Relaxed structures from a DFT study of interstitial H near the interface of SiO2 on the polar faces of GaN

They can include metastable forms and reference structures, such as a clean host or a free molecule. Learned potentials proposed many of the starting structures, and made any amorphous part.

A periodic cell (Ga79H7N75O73Si33, charge +1), relaxed in r2SCAN:
267
Lattice="11.4786 0 0 -0.4415 11.4701 0 0.483 -0.349 25.1699" pbc="T T T"
N 2.294 8.851 0.426
N 8.455 7.204 0.5
N 4.586 11.105 0.577
N 9.38 4.184 0.688
N 3.213 5.743 0.696
N 0.11 6.482 0.7
N 5.406 8.018 0.665
N 1.871 0.459 0.834
N 0.996 3.467 0.825
N 6.242 4.876 0.772
N 10.701 9.561 0.816
N 7.723 10.347 0.835
N 10.312 1.182 0.886
N 7.182 1.931 0.927
N 4.112 2.725 0.989
Ga 8.019 5.438 1.241
Ga 1.867 7.068 1.247
Ga 10.247 7.735 1.242
Ga 4.062 9.344 1.2
Ga 6.75 0.095 1.344
Ga 3.705 0.868 1.3
Ga 11.118 4.744 1.347
Ga 4.982 6.218 1.343
Ga 7.194 8.544 1.312
Ga 1.018 10.087 1.304
Ga 8.986 2.432 1.403
Ga 2.742 4.008 1.394
Ga 0.556 1.703 1.485
Ga 9.451 10.887 1.483
Ga 5.874 3.192 1.566
N 8.072 5.504 3.236
N 1.887 7.047 3.238
N 10.245 7.776 3.237
N 4.08 9.316 3.209
N 6.743 0.086 3.312
N 3.657 0.86 3.292
N 2.73 3.995 3.332
N 11.133 4.728 3.309
N 4.963 6.275 3.288
N 7.182 8.525 3.272
N 1.009 10.062 3.27
N 0.582 1.678 3.409
N 8.973 2.439 3.36
N 9.411 10.844 3.411
N 5.855 3.186 3.54
Ga 7.257 1.823 3.925
Ga 3.968 2.646 3.905
Ga 6.327 5.083 3.91
Ga 3.2 5.777 3.936
Ga 0.112 6.525 3.898
Ga 8.511 7.268 3.936
Ga 5.402 8.062 3.919
Ga 2.338 8.814 3.922
Ga 10.735 9.537 3.942
Ga 4.533 11.071 3.944
Ga 1.893 0.36 3.954
Ga 10.297 1.162 4.019
Ga 0.973 3.479 3.988
Ga 9.371 4.242 3.956
Ga 7.635 10.296 3.964
Ga 5.828 3.17 5.85
N 1.886 0.374 5.911
N 7.2 1.875 5.889
N 4.013 2.671 5.887
N 0.987 3.462 5.921
N 9.359 4.242 5.91
N 6.3 5.013 5.893
N 3.227 5.759 5.886
N 0.121 6.519 5.874
N 8.496 7.266 5.903
N 5.42 8.04 5.896
N 2.345 8.826 5.887
N 10.739 9.553 5.897
N 7.629 10.316 5.923
N 4.541 11.088 5.912
N 10.28 1.162 5.966
Ga 8.942 2.453 6.54
Ga 11.14 4.733 6.534
Ga 1.9 7.038 6.504
Ga 10.265 7.788 6.54
Ga 9.41 10.815 6.548
Ga 6.747 0.112 6.572
Ga 3.641 0.873 6.554
Ga 0.591 1.669 6.566
Ga 2.733 4.003 6.554
Ga 8.051 5.502 6.606
Ga 4.972 6.268 6.586
Ga 7.183 8.541 6.577
Ga 4.106 9.306 6.572
Ga 1.008 10.074 6.576
H 6.041 3.534 7.761
N 1.933 7.045 8.432
N 6.765 0.145 8.527
N 3.649 0.911 8.502
N 0.61 1.67 8.521
N 8.92 2.455 8.465
N 2.719 4.014 8.492
N 11.136 4.715 8.476
N 10.264 7.799 8.493
N 7.197 8.557 8.542
N 4.127 9.324 8.544
N 9.435 10.811 8.497
N 8.022 5.51 8.572
N 4.995 6.274 8.552
N 1.018 10.094 8.553
N 5.866 3.265 8.721
Ga 10.275 1.171 9.025
Ga 0.161 6.522 9.007
Ga 4.016 2.728 9.088
Ga 9.371 4.223 9.149
Ga 2.336 8.797 9.149
Ga 4.545 11.136 9.14
Ga 1.908 0.397 9.237
Ga 7.207 1.919 9.187
Ga 0.97 3.46 9.196
Ga 3.214 5.777 9.195
Ga 8.519 7.291 9.214
Ga 5.456 8.043 9.221
Ga 10.75 9.544 9.217
Ga 7.678 10.338 9.18
Ga 6.281 5.073 9.375
N 10.234 1.189 10.9
N 0.23 6.525 10.87
N 3.994 2.765 10.966
N 7.134 1.956 11.117
N 9.358 4.211 11.085
N 3.233 5.769 11.116
N 2.377 8.803 11.094
N 7.744 10.37 11.125
N 4.539 11.159 11.118
N 0.904 3.433 11.215
N 8.515 7.273 11.19
N 5.485 8.059 11.241
N 1.935 0.412 11.287
N 6.224 4.978 11.335
N 10.796 9.491 11.256
Ga 4.127 9.35 11.505
Ga 11.112 4.849 11.618
Ga 6.805 0.157 11.729
Ga 0.436 1.573 11.723
Ga 8.934 2.421 11.698
Ga 10.358 7.599 11.688
Ga 9.542 10.912 11.694
Ga 3.753 1.053 11.764
Ga 5.725 3.123 11.768
Ga 2.719 4.004 11.814
Ga 8.038 5.461 11.822
Ga 1.896 7.006 11.797
Ga 7.276 8.623 11.905
Ga 1.101 10.04 11.928
Ga 4.906 6.287 12.007
O 10.642 6.055 13.063
O 10.976 0.341 13.191
O 4.896 2.048 13.222
H 2.732 3.937 13.337
H 1.685 6.95 13.306
O 6.65 -0.178 13.463
O 8.951 1.994 13.455
O 8.212 5.299 13.601
O 7.421 8.932 13.697
O 1.497 9.791 13.667
O 4.806 6.394 13.821
Si 9.841 0.931 14.274
Si 9.638 5.583 14.273
Si 7.089 10.35 14.425
O 8.519 11.115 14.749
Si 4.985 2.434 14.831
O 6.082 3.649 14.873
O 3.158 8.088 14.93
O 10.189 4.248 14.966
Si 2.403 9.517 14.96
O 3.576 10.653 14.965
Si 3.932 6.686 15.153
O 3.536 2.92 15.346
O 2.826 5.49 15.341
O 9.658 6.832 15.299
O 10.601 1.677 15.486
O 1.011 3.485 15.707
O 6.122 10.24 15.734
O 5.468 1.207 15.752
Si 10.921 3.202 15.955
Si 2.516 4.023 15.955
O 7.387 5.862 16.039
Si 4.76 11.089 15.993
Si 6.798 4.332 16.167
O 1.548 9.609 16.312
Si 8.541 6.958 16.452
O 4.791 6.803 16.56
O 7.927 3.313 16.704
O 8.209 8.536 16.659
O 10.513 9.895 16.86
O 5.637 4.456 17.298
O 10.369 3.359 17.486
O 2.655 4.108 17.539
Si 0.504 9.615 17.518
Si 9.036 9.665 17.496
O 4.239 10.826 17.499
O 8.118 10.984 17.687
Si 5.284 5.943 17.869
O 9.134 6.484 17.881
Si 8.835 3.213 18.054
O 0.537 8.182 18.298
O 0.916 10.81 18.551
O 6.617 6.44 18.695
O 8.586 1.829 18.831
Si 2.764 4.875 18.938
O 4.083 5.824 18.938
Si 4.887 -0.161 19.033
Si 8.02 0.328 18.999
O 9.394 9.209 19.017
O 8.369 4.371 19.099
Si 8.149 5.979 19.069
O 6.43 0.291 19.154
O 1.473 5.816 19.201
O 3.998 1.172 19.306
Si 1.002 7.314 19.589
O 2.912 3.675 19.989
O 4.042 10.057 20.01
Si 1.202 -0.122 20.079
O 2.273 8.063 20.247
O 1.643 1.42 20.299
Si 3.125 2.114 20.307
O 8.158 11.088 20.346
Si 9.442 10.113 20.37
O 8.607 6.628 20.468
O 10.706 11.108 20.512
O 11.243 7.146 20.647
Si 2.882 9.392 20.939
O 1.702 10.491 21.071
Si 9.783 7.373 21.294
O 9.485 8.956 21.486
O 3.947 2.203 21.699
O 5.355 0.049 22.317
O 3.256 8.947 22.47
Si 4.827 1.474 22.815
O 9.68 6.751 22.822
O 5.748 8.946 23.367
O 4.927 4.466 23.506
O 11.066 4.57 23.525
O 2.325 5.032 23.543
O 1.126 7.636 23.491
O 6.036 2.224 23.613
O 9.762 2.213 23.619
O 8.361 4.41 23.642
O 6.978 6.545 23.646
O 1.12 1.189 23.709
Ga 5.602 10.682 23.743
O 7.785 -0.25 23.82
O 4.277 6.908 23.779
O 8.313 8.624 23.823
Si 2.285 8.698 23.761
O 9.913 10.638 23.811
Ga 0.757 5.89 23.898
Si 8.533 7.04 23.924
O 1.616 10.187 23.868
O 3.703 1.008 23.965
Si 9.792 3.756 24.031
Ga 6.604 3.993 23.967
Ga 10.855 0.879 24.072
Si 3.774 5.382 24.065
Si 5.74 7.552 24.058
Si 2.3 0.266 24.24
Si 8.447 10.158 24.231
H 1.475 3.061 24.971
H 11.13 9.333 24.969
H 7.603 1.578 25.069
H 4.728 2.41 25.146

A periodic cell (Ga79H7N75O73Si33, net moment 1 μB), relaxed in r2SCAN:
267
Lattice="11.4786 0 0 -0.4415 11.4701 0 0.483 -0.349 25.1699" pbc="T T T"
N 2.29 8.849 0.416
N 8.451 7.201 0.493
N 4.582 11.103 0.568
N 9.375 4.182 0.677
N 3.21 5.74 0.686
N 0.106 6.479 0.691
N 5.403 8.015 0.656
N 1.868 0.458 0.824
N 0.992 3.465 0.817
N 6.239 4.873 0.756
N 10.697 9.559 0.807
N 7.719 10.347 0.825
N 10.308 1.181 0.877
N 7.18 1.929 0.912
N 4.108 2.722 0.974
Ga 8.015 5.435 1.241
Ga 1.865 7.065 1.244
Ga 10.245 7.733 1.241
Ga 4.059 9.342 1.197
Ga 6.747 0.095 1.343
Ga 3.702 0.867 1.3
Ga 11.114 4.742 1.344
Ga 4.98 6.214 1.339
Ga 7.19 8.543 1.309
Ga 1.014 10.086 1.3
Ga 8.982 2.43 1.401
Ga 2.74 4.005 1.391
Ga 0.553 1.702 1.482
Ga 9.447 10.885 1.479
Ga 5.87 3.189 1.554
N 8.066 5.5 3.229
N 1.885 7.043 3.227
N 10.242 7.773 3.229
N 4.078 9.312 3.196
N 6.741 0.086 3.302
N 3.655 0.859 3.282
N 2.729 3.99 3.324
N 11.13 4.725 3.301
N 4.962 6.269 3.279
N 7.18 8.523 3.262
N 1.006 10.06 3.259
N 0.578 1.675 3.4
N 8.968 2.437 3.353
N 9.408 10.841 3.401
N 5.852 3.182 3.516
Ga 7.247 1.827 3.926
Ga 3.974 2.645 3.906
Ga 6.322 5.07 3.914
Ga 3.198 5.774 3.934
Ga 0.11 6.522 3.899
Ga 8.506 7.264 3.935
Ga 5.4 8.057 3.916
Ga 2.335 8.81 3.918
Ga 10.733 9.534 3.941
Ga 4.53 11.069 3.94
Ga 1.891 0.357 3.953
Ga 10.293 1.159 4.017
Ga 0.972 3.475 3.987
Ga 9.368 4.239 3.956
Ga 7.632 10.294 3.962
N 1.884 0.371 5.901
N 7.197 1.872 5.882
N 4.01 2.665 5.88
Ga 5.823 3.162 5.892
N 0.984 3.459 5.914
N 9.357 4.24 5.904
N 6.297 5.005 5.888
N 3.225 5.755 5.877
N 0.12 6.517 5.866
N 8.493 7.262 5.895
N 5.42 8.035 5.88
N 2.343 8.822 5.871
N 10.738 9.549 5.888
N 7.627 10.312 5.912
N 4.54 11.085 5.895
N 10.278 1.159 5.957
Ga 8.941 2.45 6.541
Ga 11.139 4.731 6.536
Ga 1.901 7.038 6.508
Ga 10.263 7.785 6.542
Ga 9.408 10.81 6.548
Ga 6.742 0.104 6.574
Ga 3.639 0.864 6.558
Ga 0.59 1.665 6.567
Ga 2.73 4.001 6.555
Ga 8.048 5.501 6.61
Ga 4.969 6.269 6.591
Ga 7.177 8.537 6.58
Ga 4.105 9.301 6.569
Ga 1.009 10.068 6.578
H 6.062 3.584 7.768
N 1.935 7.045 8.426
N 6.763 0.142 8.514
N 3.65 0.904 8.494
N 0.607 1.667 8.516
N 8.919 2.455 8.46
N 2.717 4.01 8.486
N 11.135 4.715 8.473
N 4.992 6.276 8.543
N 10.262 7.796 8.488
N 7.191 8.556 8.532
N 4.128 9.318 8.511
N 1.023 10.088 8.541
N 9.437 10.809 8.489
N 8.019 5.509 8.569
N 5.867 3.271 8.711
Ga 10.273 1.167 9.026
Ga 0.166 6.525 9.009
Ga 4.016 2.72 9.083
Ga 1.91 0.388 9.234
Ga 7.202 1.914 9.182
Ga 0.969 3.457 9.197
Ga 9.369 4.223 9.153
Ga 3.215 5.778 9.194
Ga 8.512 7.295 9.216
Ga 2.362 8.801 9.178
Ga 10.758 9.543 9.217
Ga 7.675 10.335 9.173
Ga 4.541 11.105 9.167
Ga 5.437 8.059 9.257
Ga 6.272 5.086 9.387
N 10.233 1.185 10.899
N 0.229 6.518 10.87
N 3.991 2.761 10.959
N 7.141 1.959 11.106
N 9.359 4.21 11.085
N 3.236 5.762 11.11
N 2.389 8.799 11.083
N 7.742 10.369 11.111
N 4.546 11.15 11.097
N 0.904 3.427 11.21
N 8.523 7.271 11.19
N 5.494 8.046 11.214
N 10.796 9.493 11.247
N 1.932 0.404 11.276
N 6.223 4.974 11.341
Ga 11.116 4.846 11.618
Ga 6.782 0.148 11.701
Ga 3.766 1.026 11.725
Ga 0.439 1.562 11.717
Ga 8.931 2.417 11.696
Ga 10.363 7.604 11.676
Ga 9.537 10.903 11.689
Ga 5.725 3.118 11.762
Ga 2.724 4.004 11.808
Ga 8.037 5.463 11.819
Ga 1.911 7.027 11.783
Ga 7.25 8.618 11.884
Ga 4.126 9.347 11.884
Ga 1.129 10.015 11.915
Ga 4.91 6.317 11.995
O 10.654 6.041 13.073
O 10.97 0.339 13.192
O 4.9 2.07 13.22
H 2.715 3.937 13.333
H 1.696 6.922 13.292
O 6.717 -0.071 13.462
O 8.983 2.031 13.464
O 8.213 5.305 13.603
O 7.43 8.98 13.67
O 1.43 9.775 13.686
O 4.786 6.399 13.821
Si 9.848 0.942 14.276
Si 9.64 5.588 14.274
Si 7.095 10.392 14.404
Si 4.984 2.44 14.823
O 8.526 11.137 14.783
O 6.083 3.654 14.888
O 10.174 4.267 15.008
O 3.126 8.088 14.991
Si 2.377 9.521 14.952
O 3.531 10.676 14.991
Si 3.922 6.695 15.153
O 3.535 2.926 15.348
O 9.648 6.846 15.295
O 2.821 5.495 15.359
O 10.61 1.683 15.495
O 1.007 3.496 15.72
O 6.105 10.251 15.698
O 5.454 1.215 15.755
Si 10.919 3.207 15.967
Si 2.516 4.026 15.956
Si 4.746 11.095 15.98
O 7.389 5.856 16.053
Si 6.798 4.327 16.179
O 1.522 9.628 16.314
Si 8.538 6.96 16.452
O 4.795 6.797 16.562
O 7.925 3.307 16.722
O 8.19 8.534 16.671
O 10.486 9.911 16.874
O 5.644 4.452 17.319
O 10.372 3.35 17.505
O 2.66 4.099 17.544
Si 0.484 9.627 17.515
Si 9.01 9.672 17.501
O 4.263 10.825 17.503
O 8.081 10.983 17.705
Si 5.284 5.944 17.87
O 9.134 6.487 17.883
Si 8.837 3.211 18.067
O 0.517 8.194 18.301
O 0.899 10.818 18.555
O 6.615 6.443 18.703
O 8.586 1.831 18.853
Si 2.761 4.878 18.934
O 4.082 5.825 18.942
Si 4.88 -0.151 19.03
Si 8.004 0.335 19.019
O 9.373 9.214 19.024
O 8.373 4.375 19.108
Si 8.148 5.983 19.069
O 6.415 0.317 19.191
O 1.471 5.823 19.188
O 3.976 1.176 19.29
Si 0.995 7.319 19.58
O 2.897 3.683 19.996
O 4.029 10.068 20.009
Si 1.189 -0.117 20.081
O 2.266 8.069 20.239
O 1.633 1.425 20.306
Si 3.115 2.118 20.3
Si 9.432 10.117 20.375
O 8.146 11.089 20.363
O 8.605 6.633 20.469
O 10.693 11.117 20.517
O 11.242 7.142 20.645
Si 2.872 9.397 20.936
O 1.689 10.492 21.072
Si 9.784 7.373 21.294
O 9.492 8.957 21.488
O 3.951 2.199 21.684
O 5.351 0.042 22.314
O 3.249 8.946 22.464
Si 4.826 1.47 22.805
O 9.68 6.751 22.82
O 5.744 8.944 23.358
O 4.922 4.462 23.495
O 11.062 4.568 23.514
O 2.322 5.034 23.532
O 1.122 7.635 23.481
O 6.036 2.223 23.596
O 9.763 2.212 23.605
O 8.358 4.405 23.626
O 6.977 6.545 23.637
O 1.115 1.186 23.698
Ga 5.598 10.678 23.743
O 7.781 -0.254 23.805
O 4.277 6.904 23.768
O 8.31 8.624 23.814
Si 2.28 8.697 23.757
O 9.908 10.638 23.8
Ga 0.753 5.888 23.895
Si 8.531 7.04 23.921
O 1.611 10.186 23.859
O 3.696 1.01 23.95
Si 9.789 3.755 24.023
Ga 6.601 3.992 23.961
Ga 10.852 0.878 24.069
Si 3.771 5.379 24.058
Si 5.738 7.55 24.052
Si 2.296 0.265 24.233
Si 8.443 10.157 24.224
H 1.472 3.059 24.963
H 11.126 9.33 24.96
H 7.605 1.571 25.055
H 4.717 2.407 25.131

A periodic cell (Ga79H7N75O73Si33, charge -1), relaxed in r2SCAN:
267
Lattice="11.4786 0 0 -0.4415 11.4701 0 0.483 -0.349 25.1699" pbc="T T T"
N 2.311 8.868 0.424
N 8.468 7.225 0.502
N 4.604 11.134 0.588
N 9.392 4.203 0.679
N 6.259 4.903 0.724
N 3.232 5.754 0.7
N 0.128 6.499 0.703
N 5.42 8.037 0.671
N 1.899 0.482 0.834
N 1.02 3.488 0.83
N 10.721 9.585 0.811
N 7.731 10.381 0.827
N 10.327 1.207 0.888
N 7.208 1.945 0.874
N 4.12 2.743 0.95
Ga 10.268 7.757 1.248
Ga 4.082 9.369 1.215
Ga 3.729 0.902 1.344
Ga 8.026 5.452 1.259
Ga 1.89 7.081 1.261
Ga 7.206 8.575 1.32
Ga 1.04 10.11 1.315
Ga 6.767 0.136 1.379
Ga 8.989 2.451 1.422
Ga 2.771 4.018 1.426
Ga 11.133 4.758 1.354
Ga 5.009 6.225 1.36
Ga 0.575 1.726 1.492
Ga 5.892 3.207 1.508
Ga 9.465 10.909 1.486
N 8.076 5.518 3.236
N 1.914 7.065 3.238
N 10.271 7.797 3.227
N 4.108 9.336 3.21
N 6.767 0.139 3.329
N 3.693 0.902 3.314
N 11.162 4.743 3.303
N 5.002 6.277 3.293
N 7.202 8.562 3.264
N 1.037 10.089 3.271
N 0.601 1.699 3.405
N 8.97 2.454 3.365
N 5.883 3.209 3.414
N 2.776 4.001 3.352
N 9.432 10.863 3.402
Ga 3.236 5.791 3.946
Ga 0.135 6.54 3.903
Ga 8.524 7.288 3.92
Ga 5.431 8.066 3.925
Ga 2.366 8.833 3.928
Ga 10.757 9.56 3.945
Ga 1.927 0.396 3.962
Ga 10.306 1.187 4.016
Ga 7.209 1.919 3.998
Ga 4.093 2.696 3.978
Ga 1.011 3.495 3.998
Ga 9.391 4.257 3.952
Ga 6.332 5.017 3.967
Ga 7.65 10.338 3.975
Ga 4.563 11.098 3.961
N 1.914 0.395 5.91
N 10.315 1.172 5.95
N 7.202 1.932 5.92
N 4.08 2.702 5.908
N 1.01 3.48 5.927
N 9.391 4.257 5.888
N 6.332 5.017 5.899
N 3.261 5.78 5.886
N 0.15 6.535 5.869
N 8.532 7.315 5.865
N 5.452 8.059 5.891
N 2.376 8.841 5.885
N 10.77 9.576 5.891
N 7.657 10.348 5.923
N 4.575 11.104 5.919
Ga 3.676 0.908 6.544
Ga 8.968 2.463 6.534
Ga 5.866 3.224 6.519
Ga 2.774 4.01 6.542
Ga 11.15 4.748 6.545
Ga 1.932 7.048 6.508
Ga 10.294 7.807 6.533
Ga 6.785 0.162 6.591
Ga 0.612 1.686 6.57
Ga 8.086 5.543 6.562
Ga 5.025 6.274 6.593
Ga 7.213 8.569 6.573
Ga 4.143 9.322 6.577
Ga 1.04 10.091 6.568
Ga 9.437 10.838 6.554
N 8.993 2.426 8.439
N 5.789 3.204 8.419
N 1.962 7.048 8.433
N 6.803 0.19 8.538
N 3.665 0.898 8.49
N 0.64 1.68 8.536
N 2.737 4.031 8.477
N 11.125 4.731 8.482
N 8.1 5.606 8.476
N 10.307 7.823 8.479
N 7.224 8.593 8.535
N 4.166 9.318 8.545
N 1.048 10.095 8.54
N 9.464 10.822 8.504
N 5.061 6.249 8.551
Ga 10.299 1.174 9.042
Ga 4.056 2.732 9.042
Ga 0.18 6.525 9.002
Ga 0.992 3.511 9.139
Ga 2.37 8.8 9.138
Ga 4.592 11.15 9.115
Ga 1.949 0.39 9.199
Ga 7.199 2.066 9.18
Ga 9.297 4.215 9.182
Ga 3.277 5.78 9.173
Ga 8.549 7.32 9.183
Ga 5.502 8.012 9.213
Ga 10.777 9.555 9.206
Ga 7.689 10.376 9.182
Ga 6.396 4.896 9.268
H 7.575 3.771 9.863
N 4.033 2.771 10.933
N 0.252 6.543 10.872
N 10.291 1.184 10.952
N 3.257 5.795 11.095
N 2.397 8.82 11.088
N 7.762 10.361 11.129
N 4.551 11.161 11.086
N 7.144 1.905 11.152
N 0.977 3.496 11.158
N 9.438 4.204 11.152
N 8.536 7.263 11.174
N 5.509 8.065 11.241
N 10.814 9.489 11.218
N 1.965 0.417 11.283
N 6.201 4.995 11.356
Ga 0.538 1.669 11.514
Ga 4.157 9.359 11.472
Ga 11.158 4.871 11.626
Ga 6.81 0.129 11.736
Ga 3.792 1.062 11.732
Ga 8.943 2.41 11.723
Ga 5.767 3.133 11.733
Ga 10.37 7.609 11.666
Ga 9.549 10.884 11.73
Ga 2.786 4.028 11.771
Ga 8.036 5.435 11.788
Ga 1.923 7.02 11.778
Ga 7.299 8.611 11.898
Ga 1.096 10.039 11.906
Ga 4.923 6.296 12.002
O 10.683 6.072 13.096
O 4.869 2.01 13.207
O 10.745 0.024 13.329
H 2.776 3.953 13.299
H 1.736 6.934 13.289
O 6.083 11.137 13.438
O 8.876 1.898 13.465
O 8.211 5.333 13.587
O 7.45 8.896 13.709
O 1.419 9.708 13.651
O 4.735 6.452 13.83
Si 9.709 0.811 14.319
Si 9.643 5.574 14.255
Si 6.984 10.269 14.449
Si 4.945 2.38 14.806
O 6.034 3.606 14.876
O 10.155 4.211 14.945
O 8.281 11.141 14.946
Si 2.3 9.487 14.962
O 3.453 10.643 14.966
O 3.053 8.06 15.053
Si 3.868 6.669 15.169
O 3.499 2.864 15.347
O 2.79 5.44 15.348
O 9.641 6.786 15.335
O 10.537 1.616 15.47
O 5.43 1.145 15.726
O 0.967 3.422 15.693
O 5.964 10.1 15.719
Si 10.868 3.139 15.918
Si 2.471 3.967 15.939
O 7.34 5.815 16.048
Si 4.665 11.036 15.972
Si 6.75 4.286 16.164
O 1.422 9.641 16.299
Si 8.496 6.91 16.451
O 4.74 6.751 16.581
O 7.878 3.267 16.703
O 8.131 8.483 16.661
O 10.399 9.906 16.876
O 5.597 4.402 17.307
O 10.325 3.306 17.461
O 2.603 4.051 17.53
Si 0.4 9.63 17.513
Si 8.923 9.638 17.493
O 4.16 10.812 17.494
O 7.964 10.922 17.709
Si 5.234 5.885 17.878
O 9.08 6.452 17.891
Si 8.798 3.165 18.041
O 0.46 8.197 18.296
O 0.821 10.823 18.548
O 6.564 6.376 18.719
O 8.54 1.782 18.824
Si 2.688 4.838 18.918
O 4.03 5.753 18.947
Si 4.793 -0.153 19.016
Si 7.92 0.303 19.011
O 9.296 9.185 19.015
O 8.342 4.324 19.095
O 1.409 5.808 19.136
Si 8.105 5.931 19.077
O 6.329 0.32 19.174
O 3.888 1.176 19.256
Si 0.949 7.303 19.559
O 2.775 3.65 19.995
O 3.946 10.077 20.004
Si 1.112 -0.154 20.091
O 2.244 8.022 20.208
Si 3.052 2.096 20.307
O 1.586 1.372 20.361
Si 9.352 10.092 20.364
O 8.056 11.055 20.355
O 8.574 6.581 20.474
O 10.604 11.106 20.496
O 11.204 7.131 20.631
Si 2.812 9.359 20.925
O 1.579 10.399 21.057
Si 9.746 7.35 21.291
O 9.432 8.932 21.471
O 3.954 2.194 21.645
O 5.347 0.042 22.32
O 3.23 8.917 22.437
Si 4.836 1.486 22.783
O 9.667 6.757 22.822
O 5.731 8.971 23.383
O 6.058 2.251 23.535
O 4.929 4.482 23.486
O 11.074 4.6 23.515
O 2.338 5.06 23.541
O 1.12 7.661 23.501
O 9.798 2.237 23.594
O 8.374 4.414 23.606
O 6.983 6.574 23.642
O 1.133 1.193 23.707
O 7.797 -0.239 23.776
O 4.287 6.922 23.785
O 8.322 8.648 23.823
Si 2.297 8.707 23.77
Ga 5.608 10.711 23.768
O 9.921 10.661 23.799
O 3.707 1.056 23.934
Ga 6.614 4.015 23.95
Ga 0.77 5.908 23.918
Si 8.536 7.064 23.939
O 1.667 10.213 23.857
Si 9.804 3.776 24.027
Ga 10.869 0.9 24.089
Si 3.787 5.395 24.076
Si 5.745 7.574 24.073
Si 2.325 0.292 24.247
Si 8.455 10.183 24.23
H 7.664 1.56 25.019
H 1.512 3.086 24.976
H 11.151 9.355 24.964
H 4.674 2.415 25.105
